Relaxed surfaces of Ni2Ge (P63/mmc)

Miller indices refer to the conventional cell with roughly a = 4.0 Å, c = 5.0 Å. A slab's termination, or an adsorbate's site, needn't be the most stable one. Unless it was free, the lattice is the bulk crystal's, which may come from another functional.

A (11-20) slab (10 Ge and 20 Ni atoms), relaxed in RPBE with the first 6 atoms held:
30
Lattice="5.1461 0 0 0 7.0338 0 0 0 22.1019" pbc="T T F"
Ni 1.287 1.172 11.051
Ge 3.86 1.172 11.051
Ni 0 3.517 11.051
Ni 2.573 3.517 11.051
Ge 1.287 5.861 11.051
Ni 3.86 5.861 11.051
Ge 3.86 1.417 6.807
Ge 1.287 5.617 6.807
Ni 1.287 0.97 6.942
Ni 3.86 6.063 6.942
Ni 0 3.517 7.187
Ni 2.573 3.517 7.187
Ge 1.287 2.287 8.939
Ge 3.86 4.747 8.939
Ni 0 0 9.057
Ni 2.573 0 9.057
Ni 3.86 2.33 9.076
Ni 1.287 4.704 9.076
Ni 0 0 13.045
Ni 2.573 0 13.045
Ni 3.86 2.33 13.026
Ni 1.287 4.704 13.026
Ge 1.287 2.287 13.163
Ge 3.86 4.747 13.163
Ni 0 3.517 14.915
Ni 2.573 3.517 14.915
Ni 1.287 0.97 15.16
Ni 3.86 6.063 15.16
Ge 3.86 1.417 15.295
Ge 1.287 5.617 15.295

A (11-20) slab with N added as an adsorbate (20 Ge, 1 N and 40 Ni atoms), relaxed in RPBE with the first 36 atoms held:
61
Lattice="5.1461 7.0338 0 -5.1461 7.0338 0 0 0 22.1019" pbc="T T F"
Ge -3.86 5.617 5.557
Ge 1.287 5.617 5.557
Ge -1.287 8.451 5.557
Ge 3.86 8.451 5.557
Ni -1.287 6.063 5.692
Ni 3.86 6.063 5.692
Ni -3.86 8.004 5.692
Ni 1.287 8.004 5.692
Ni -2.573 3.517 5.937
Ni 0 3.517 5.937
Ni 2.573 3.517 5.937
Ni 0 10.551 5.937
Ge 1.287 2.287 7.689
Ge -1.287 4.747 7.689
Ge 1.287 9.321 7.689
Ge -1.287 11.78 7.689
Ni 0 0 7.807
Ni -1.287 2.33 7.826
Ni 1.287 4.704 7.826
Ni -2.573 7.034 7.807
Ni 0 7.034 7.807
Ni 2.573 7.034 7.807
Ni -1.287 9.364 7.826
Ni 1.287 11.738 7.826
Ni -2.573 3.517 9.801
Ni 0 3.517 9.801
Ni 2.573 3.517 9.801
Ge -3.86 5.861 9.801
Ni -1.287 5.861 9.801
Ge 1.287 5.861 9.801
Ni 3.86 5.861 9.801
Ni -3.86 8.206 9.801
Ge -1.287 8.206 9.801
Ni 1.287 8.206 9.801
Ge 3.86 8.206 9.801
Ni 0 10.551 9.801
Ni 2.59 7.08 11.726
Ni -1.317 2.351 11.796
Ge 1.322 2.369 11.812
Ni 0.009 7.028 11.756
Ni -1.254 9.357 11.757
Ni 1.395 11.723 11.802
Ni 0.004 14.024 11.754
Ge -1.199 4.756 11.882
Ni 1.359 4.792 11.874
Ge -1.259 11.754 11.891
Ni -2.552 7.046 11.955
Ge 1.316 9.282 11.98
Ni 0.045 3.455 13.648
Ni 0.02 10.546 13.615
Ni -2.544 10.39 13.69
Ni -2.481 3.654 13.774
Ni -4.093 8.174 13.802
Ni 3.667 6.046 13.869
Ni 1.307 7.709 13.908
Ge -4.132 5.777 14.013
Ni -1.037 5.932 14.016
Ge -1.196 8.33 13.956
Ge 3.746 8.436 14.037
Ge 1.387 5.358 14.33
N -2.507 5.156 14.818

A (11-20) slab with N added as an adsorbate (20 Ge, 1 N and 40 Ni atoms), relaxed in RPBE with the first 36 atoms held:
61
Lattice="5.1461 7.0338 0 -5.1461 7.0338 0 0 0 22.1019" pbc="T T F"
Ge -3.86 5.617 5.557
Ge 1.287 5.617 5.557
Ge -1.287 8.451 5.557
Ge 3.86 8.451 5.557
Ni -1.287 6.063 5.692
Ni 3.86 6.063 5.692
Ni -3.86 8.004 5.692
Ni 1.287 8.004 5.692
Ni -2.573 3.517 5.937
Ni 0 3.517 5.937
Ni 2.573 3.517 5.937
Ni 0 10.551 5.937
Ge 1.287 2.287 7.689
Ge -1.287 4.747 7.689
Ge 1.287 9.321 7.689
Ge -1.287 11.78 7.689
Ni 0 0 7.807
Ni -1.287 2.33 7.826
Ni 1.287 4.704 7.826
Ni -2.573 7.034 7.807
Ni 0 7.034 7.807
Ni 2.573 7.034 7.807
Ni -1.287 9.364 7.826
Ni 1.287 11.738 7.826
Ni -2.573 3.517 9.801
Ni 0 3.517 9.801
Ni 2.573 3.517 9.801
Ge -3.86 5.861 9.801
Ni -1.287 5.861 9.801
Ge 1.287 5.861 9.801
Ni 3.86 5.861 9.801
Ni -3.86 8.206 9.801
Ge -1.287 8.206 9.801
Ni 1.287 8.206 9.801
Ge 3.86 8.206 9.801
Ni 0 10.551 9.801
Ni -1.287 2.3 11.791
Ni 1.345 4.664 11.78
Ni -2.574 7.03 11.802
Ni 0.001 7.03 11.802
Ni 2.581 7.007 11.848
Ni -1.287 9.409 11.817
Ni 1.228 11.698 11.78
Ni -0.008 14.04 11.848
Ge 1.285 2.266 11.908
Ge -1.287 4.702 11.87
Ge 1.288 9.3 11.908
Ge -1.287 11.792 11.85
Ni 0.015 3.494 13.659
Ni 2.558 10.528 13.659
Ni 2.611 3.572 13.855
Ni -1.287 5.957 13.893
Ni -3.895 8.053 13.937
Ni 1.322 8.053 13.937
Ni -0.038 10.606 13.855
Ge -3.729 5.688 13.958
Ge 1.156 5.688 13.958
Ni 3.86 5.897 14.017
Ge -1.287 8.323 13.979
Ge 3.86 8.407 14.062
N -1.287 11.342 14.929

A (11-20) slab with O added as an adsorbate (20 Ge, 40 Ni and 1 O atoms), relaxed in RPBE with the first 36 atoms held:
61
Lattice="5.1461 7.0338 0 -5.1461 7.0338 0 0 0 22.1019" pbc="T T F"
Ge -3.86 5.617 5.557
Ge 1.287 5.617 5.557
Ge -1.287 8.451 5.557
Ge 3.86 8.451 5.557
Ni -1.287 6.063 5.692
Ni 3.86 6.063 5.692
Ni -3.86 8.004 5.692
Ni 1.287 8.004 5.692
Ni -2.573 3.517 5.937
Ni 0 3.517 5.937
Ni 2.573 3.517 5.937
Ni 0 10.551 5.937
Ge 1.287 2.287 7.689
Ge -1.287 4.747 7.689
Ge 1.287 9.321 7.689
Ge -1.287 11.78 7.689
Ni 0 0 7.807
Ni -1.287 2.33 7.826
Ni 1.287 4.704 7.826
Ni -2.573 7.034 7.807
Ni 0 7.034 7.807
Ni 2.573 7.034 7.807
Ni -1.287 9.364 7.826
Ni 1.287 11.738 7.826
Ni -2.573 3.517 9.801
Ni 0 3.517 9.801
Ni 2.573 3.517 9.801
Ge -3.86 5.861 9.801
Ni -1.287 5.861 9.801
Ge 1.287 5.861 9.801
Ni 3.86 5.861 9.801
Ni -3.86 8.206 9.801
Ge -1.287 8.206 9.801
Ni 1.287 8.206 9.801
Ge 3.86 8.206 9.801
Ni 0 10.551 9.801
Ni 2.587 7.054 11.734
Ni -1.261 9.363 11.748
Ni -0.003 14.024 11.719
Ni -1.307 2.335 11.805
Ge 1.316 2.344 11.837
Ni 0.002 7.028 11.758
Ni 1.379 11.722 11.79
Ge -1.235 4.754 11.895
Ni 1.325 4.766 11.867
Ge -1.3 11.761 11.892
Ni -2.566 7.049 11.966
Ge 1.317 9.281 12
Ni 0 10.599 13.601
Ni 0.043 3.44 13.665
Ni -2.481 3.58 13.724
Ni -2.537 10.362 13.69
Ni -4.186 8.105 13.805
Ni 3.723 6.053 13.889
Ni 1.317 7.669 13.907
Ge -1.155 8.321 13.929
Ge -4.042 5.736 13.994
Ni -0.941 5.943 13.991
Ge 3.703 8.44 14.065
Ge 1.419 5.332 14.335
O -2.497 5.165 14.899

A (11-20) slab with O added as an adsorbate (20 Ge, 40 Ni and 1 O atoms), relaxed in RPBE with the first 36 atoms held:
61
Lattice="5.1461 7.0338 0 -5.1461 7.0338 0 0 0 22.1019" pbc="T T F"
Ge -3.86 5.617 5.557
Ge 1.287 5.617 5.557
Ge -1.287 8.451 5.557
Ge 3.86 8.451 5.557
Ni -1.287 6.063 5.692
Ni 3.86 6.063 5.692
Ni -3.86 8.004 5.692
Ni 1.287 8.004 5.692
Ni -2.573 3.517 5.937
Ni 0 3.517 5.937
Ni 2.573 3.517 5.937
Ni 0 10.551 5.937
Ge 1.287 2.287 7.689
Ge -1.287 4.747 7.689
Ge 1.287 9.321 7.689
Ge -1.287 11.78 7.689
Ni 0 0 7.807
Ni -1.287 2.33 7.826
Ni 1.287 4.704 7.826
Ni -2.573 7.034 7.807
Ni 0 7.034 7.807
Ni 2.573 7.034 7.807
Ni -1.287 9.364 7.826
Ni 1.287 11.738 7.826
Ni -2.573 3.517 9.801
Ni 0 3.517 9.801
Ni 2.573 3.517 9.801
Ge -3.86 5.861 9.801
Ni -1.287 5.861 9.801
Ge 1.287 5.861 9.801
Ni 3.86 5.861 9.801
Ni -3.86 8.206 9.801
Ge -1.287 8.206 9.801
Ni 1.287 8.206 9.801
Ge 3.86 8.206 9.801
Ni 0 10.551 9.801
Ni -1.287 2.312 11.777
Ni 1.338 4.659 11.772
Ni -2.575 7.016 11.797
Ni 0.002 7.016 11.797
Ni -1.287 9.383 11.807
Ni 1.235 11.693 11.772
Ge 1.3 2.266 11.923
Ge -1.287 4.708 11.873
Ni 2.58 7.012 11.855
Ge 1.273 9.3 11.923
Ge -1.287 11.774 11.851
Ni -0.007 14.045 11.855
Ni -0.003 3.489 13.66
Ni 2.576 10.523 13.66
Ni 2.58 3.55 13.794
Ni -0.007 10.583 13.794
Ni -1.287 5.974 13.889
Ni -3.865 8.032 13.937
Ni 1.292 8.032 13.937
Ge -3.741 5.666 13.959
Ge 1.168 5.666 13.959
Ni 3.86 5.921 13.984
Ge -1.287 8.349 13.995
Ge 3.86 8.374 14.019
O -1.287 11.328 14.991

A (11-20) slab (20 Ge and 40 Ni atoms), relaxed in RPBE with the first 36 atoms held:
60
Lattice="5.1461 7.0338 0 -5.1461 7.0338 0 0 0 22.1019" pbc="T T F"
Ge -3.86 5.617 5.557
Ge 1.287 5.617 5.557
Ge -1.287 8.451 5.557
Ge 3.86 8.451 5.557
Ni -1.287 6.063 5.692
Ni 3.86 6.063 5.692
Ni -3.86 8.004 5.692
Ni 1.287 8.004 5.692
Ni -2.573 3.517 5.937
Ni 0 3.517 5.937
Ni 2.573 3.517 5.937
Ni 0 10.551 5.937
Ge 1.287 2.287 7.689
Ge -1.287 4.747 7.689
Ge 1.287 9.321 7.689
Ge -1.287 11.78 7.689
Ni 0 0 7.807
Ni -1.287 2.33 7.826
Ni 1.287 4.704 7.826
Ni -2.573 7.034 7.807
Ni 0 7.034 7.807
Ni 2.573 7.034 7.807
Ni -1.287 9.364 7.826
Ni 1.287 11.738 7.826
Ni -2.573 3.517 9.801
Ni 0 3.517 9.801
Ni 2.573 3.517 9.801
Ge -3.86 5.861 9.801
Ni -1.287 5.861 9.801
Ge 1.287 5.861 9.801
Ni 3.86 5.861 9.801
Ni -3.86 8.206 9.801
Ge -1.287 8.206 9.801
Ni 1.287 8.206 9.801
Ge 3.86 8.206 9.801
Ni 0 10.551 9.801
Ni 0 -0.001 11.795
Ni -1.286 2.337 11.774
Ni 1.286 4.696 11.774
Ni -2.573 7.033 11.797
Ni 0 7.035 11.795
Ni 2.573 7.034 11.793
Ni -1.287 9.373 11.772
Ni 1.287 11.728 11.772
Ge 1.287 2.283 11.917
Ge -1.287 4.75 11.917
Ge 1.287 9.315 11.919
Ge -1.286 11.786 11.918
Ni -2.574 3.518 13.669
Ni 0 3.517 13.669
Ni 2.573 3.516 13.669
Ni 0 10.55 13.668
Ni -1.284 6.062 13.918
Ni 3.856 6.066 13.919
Ni -3.861 8.006 13.919
Ni 1.289 8.002 13.92
Ge -3.861 5.62 14.035
Ge 1.287 5.616 14.041
Ge -1.286 8.448 14.035
Ge 3.859 8.451 14.041
